Relaxed surfaces of HfMoNb2 (Fm-3m)

Miller indices refer to the conventional cell with roughly a = 6.6 Å. A slab's termination, or an adsorbate's site, needn't be the most stable one. Unless it was free, the lattice is the bulk crystal's, which may come from another functional.

A (110) slab (7 Hf, 7 Mo and 14 Nb atoms), relaxed in r2SCAN:
28
Lattice="4.6719 0 0 0 6.6071 0 0 0 29.0157" pbc="T T F"
Hf 0 0 7.392
Nb 2.336 1.681 7.588
Nb 2.336 4.926 7.588
Mo 0 3.304 7.796
Mo 2.336 0 9.77
Nb 0 1.635 9.811
Nb 0 4.972 9.811
Hf 2.336 3.304 9.885
Hf 0 0 12.165
Nb 2.336 1.642 12.186
Mo 0 3.304 12.196
Nb 2.336 4.965 12.186
Mo 2.336 0 14.508
Nb 0 1.666 14.508
Hf 2.336 3.304 14.508
Nb 0 4.941 14.508
Nb 2.336 1.642 16.829
Mo 0 3.304 16.819
Nb 2.336 4.965 16.829
Hf 0 0 16.851
Hf 2.336 3.304 19.131
Mo 2.336 0 19.245
Nb 0 1.635 19.204
Nb 0 4.972 19.204
Mo 0 3.304 21.22
Nb 2.336 1.681 21.428
Nb 2.336 4.926 21.428
Hf 0 0 21.624

A (100) slab (5 Hf, 5 Mo and 10 Nb atoms), relaxed in r2SCAN with the first 8 atoms held:
20
Lattice="4.6719 0 0 0 4.6719 0 0 0 29.8659" pbc="T T F"
Hf 0 0 12.455
Mo 2.336 2.336 12.455
Nb 2.336 0 14.107
Nb 0 2.336 14.107
Mo 0 0 15.759
Hf 2.336 2.336 15.759
Nb 2.336 0 17.411
Nb 0 2.336 17.411
Nb 2.336 0 7.664
Nb 0 2.336 7.664
Mo 0 0 9.129
Hf 2.336 2.336 9.101
Nb 2.336 0 10.745
Nb 0 2.336 10.745
Hf 0 0 19.075
Mo 2.336 2.336 19.096
Nb 2.336 0 20.742
Nb 0 2.336 20.742
Mo 0 0 22.042
Hf 2.336 2.336 22.415

A (111) slab (8 Hf, 8 Mo and 16 Nb atoms), relaxed in r2SCAN:
32
Lattice="4.6719 0 0 0 8.092 0 0 0 30.2584" pbc="T T F"
Hf 0 0.066 7.639
Nb 0 2.722 8.607
Nb 2.336 6.689 8.621
Mo 2.336 1.26 9.449
Mo 0 5.52 9.514
Nb 2.336 4.031 10.167
Nb 0 0.04 10.399
Hf 0 2.724 11.276
Hf 2.336 6.729 11.397
Nb 2.336 1.392 12.256
Nb 0 5.375 12.277
Mo 0 0.008 13.234
Mo 2.336 4.052 13.203
Nb 0 2.7 14.131
Nb 2.336 6.738 14.222
Hf 2.336 1.379 15.121
Hf 0 5.364 15.138
Nb 0 0.005 16.036
Nb 2.336 4.043 16.128
Mo 2.336 6.735 17.025
Mo 0 2.691 17.056
Nb 2.336 1.368 17.982
Nb 0 5.351 18.002
Hf 0 0.014 18.861
Hf 2.336 4.02 18.983
Nb 2.336 6.703 19.86
Nb 0 2.712 20.092
Mo 2.336 1.223 20.745
Mo 0 5.483 20.81
Nb 0 0.054 21.638
Nb 2.336 4.022 21.651
Hf 2.336 6.677 22.619

A (210) slab (14 Hf, 14 Mo and 28 Nb atoms), relaxed in r2SCAN:
56
Lattice="6.6071 0 0 0 14.7739 0 0 0 25.3417" pbc="T T F"
Nb 1.602 2.252 7.818
Nb 5.005 2.252 7.818
Hf 0 14.756 8.161
Hf 3.304 7.694 8.322
Mo 3.304 0.133 8.485
Mo 0 7.31 8.625
Nb 1.69 5.322 8.968
Nb 4.917 5.322 8.968
Nb 1.727 12.641 9.026
Nb 4.88 12.641 9.026
Hf 0 10.345 9.441
Mo 0 2.953 9.751
Hf 3.304 3.063 9.758
Mo 3.304 10.513 9.838
Nb 1.659 0.754 10.469
Nb 4.948 0.754 10.469
Nb 1.626 8.141 10.481
Nb 4.981 8.141 10.481
Mo 3.304 5.966 11.131
Mo 0 13.27 11.15
Hf 0 5.943 11.262
Hf 3.304 13.321 11.251
Nb 1.648 11.093 11.826
Nb 4.959 11.093 11.826
Nb 1.624 3.728 11.947
Nb 4.984 3.728 11.947
Hf 0 1.477 12.671
Mo 3.304 1.477 12.671
Mo 0 8.864 12.671
Hf 3.304 8.864 12.671
Nb 1.624 14.001 13.394
Nb 4.984 14.001 13.394
Nb 1.648 6.636 13.516
Nb 4.959 6.636 13.516
Hf 3.304 4.408 14.091
Hf 0 11.785 14.079
Mo 0 4.459 14.191
Mo 3.304 11.762 14.211
Nb 1.659 2.201 14.873
Nb 4.948 2.201 14.873
Nb 1.626 9.588 14.861
Nb 4.981 9.588 14.861
Mo 3.304 7.216 15.503
Mo 0 0.002 15.59
Hf 3.304 14.666 15.584
Hf 0 7.384 15.901
Nb 1.727 5.088 16.316
Nb 4.88 5.088 16.316
Nb 1.69 12.407 16.374
Nb 4.917 12.407 16.374
Mo 0 10.419 16.717
Mo 3.304 2.822 16.856
Hf 3.304 10.034 17.019
Hf 0 2.972 17.181
Nb 1.602 0.703 17.524
Nb 5.005 0.703 17.524

A (331) slab (14 Hf, 14 Mo and 28 Nb atoms), relaxed in r2SCAN:
56
Lattice="4.6719 0 0 0 20.3644 0 0 0 25.6104" pbc="T T F"
Hf 0 0.107 7.716
Nb 2.336 18.682 8.031
Nb 0 8.635 8.199
Mo 2.336 6.946 8.53
Mo 0 17.229 8.561
Nb 0 5.473 8.68
Hf 2.336 3.66 8.809
Nb 2.336 15.508 8.759
Hf 0 13.852 8.895
Nb 2.336 12.288 9.429
Nb 0 2.163 9.51
Mo 2.336 0.469 9.752
Mo 0 10.737 9.918
Nb 2.336 9.167 10.099
Nb 0 19.277 10.224
Hf 0 7.526 10.622
Hf 2.336 17.68 10.579
Nb 2.336 5.869 10.83
Nb 0 16.009 10.893
Mo 0 4.279 11.207
Mo 2.336 14.392 11.233
Nb 2.336 2.654 11.585
Nb 0 12.804 11.658
Hf 0 1.075 12.073
Hf 2.336 11.231 12.141
Nb 0 9.647 12.47
Nb 2.336 19.865 12.488
Mo 2.336 8.039 12.805
Mo 0 18.221 12.805
Nb 0 6.43 13.14
Nb 2.336 16.576 13.122
Hf 2.336 4.846 13.47
Hf 0 15.002 13.537
Nb 0 3.273 13.953
Nb 2.336 13.423 14.025
Mo 2.336 1.686 14.378
Mo 0 11.798 14.403
Nb 0 0.069 14.717
Nb 2.336 10.208 14.781
Hf 0 8.551 14.989
Hf 2.336 18.761 15.032
Nb 0 17.164 15.386
Nb 2.336 6.91 15.512
Mo 0 5.34 15.692
Mo 2.336 15.608 15.858
Nb 0 13.914 16.101
Nb 2.336 3.789 16.181
Hf 0 2.226 16.716
Hf 2.336 12.418 16.802
Nb 2.336 0.569 16.851
Nb 0 10.604 16.93
Mo 0 19.213 17.05
Mo 2.336 9.131 17.08
Nb 0 7.442 17.412
Nb 2.336 17.76 17.58
Hf 0 15.97 17.895

A (310) slab (10 Hf, 10 Mo and 20 Nb atoms), relaxed in r2SCAN:
40
Lattice="6.6071 0 0 0 10.4467 0 0 0 24.402" pbc="T T F"
Hf 0 4.51 7.538
Nb 1.703 9.56 7.721
Nb 4.904 9.56 7.721
Mo 3.304 4.182 7.881
Hf 3.304 7.284 8.317
Nb 1.606 2.252 8.485
Nb 5.001 2.252 8.485
Mo 0 7.533 8.687
Hf 0 0.111 9.576
Nb 1.669 5.245 9.628
Nb 4.938 5.245 9.628
Mo 3.304 10.419 9.567
Hf 3.304 3.129 10.647
Mo 0 3.183 10.582
Nb 1.635 8.373 10.564
Nb 4.972 8.373 10.564
Nb 1.664 1.069 11.667
Nb 4.944 1.069 11.667
Mo 3.304 6.247 11.663
Hf 0 6.315 11.736
Nb 1.64 4.154 12.735
Nb 4.967 4.154 12.735
Mo 0 9.423 12.739
Hf 3.304 9.355 12.666
Mo 3.304 2.041 13.82
Hf 0 2.094 13.756
Nb 1.669 7.297 13.838
Nb 4.938 7.297 13.838
Hf 3.304 5.112 14.826
Mo 0 5.252 14.835
Nb 1.635 10.425 14.774
Nb 4.972 10.425 14.774
Mo 3.304 8.137 15.715
Nb 1.698 2.972 15.917
Nb 4.909 2.972 15.917
Hf 0 8.386 16.085
Mo 0 1.042 16.521
Nb 1.601 6.11 16.681
Nb 5.006 6.11 16.681
Hf 3.304 0.714 16.864

A (211) slab (8 Hf, 8 Mo and 16 Nb atoms), relaxed in r2SCAN:
32
Lattice="4.6719 0 0 0 11.4438 0 0 0 24.4407" pbc="T T F"
Hf 0 0.42 7.308
Nb 0 3.007 7.638
Nb 0 9.062 7.843
Mo 0 5.837 7.914
Hf 2.336 7.671 8.669
Nb 2.336 10.606 8.749
Mo 2.336 1.926 8.889
Nb 2.336 4.777 8.866
Nb 0 1.012 10.174
Hf 0 3.834 10.208
Nb 0 6.734 10.188
Mo 0 9.652 10.297
Hf 2.336 0.046 11.544
Nb 2.336 2.892 11.595
Mo 2.336 5.744 11.568
Nb 2.336 8.621 11.559
Nb 0 4.738 12.846
Mo 0 1.885 12.873
Hf 0 7.583 12.897
Nb 0 10.452 12.882
Mo 2.336 9.421 14.143
Hf 2.336 3.795 14.233
Nb 2.336 0.895 14.252
Nb 2.336 6.617 14.267
Nb 0 2.852 15.574
Mo 0 5.703 15.552
Nb 0 8.467 15.692
Hf 0 11.402 15.772
Mo 2.336 1.792 16.526
Nb 2.336 10.011 16.598
Nb 2.336 4.622 16.803
Hf 2.336 7.21 17.133
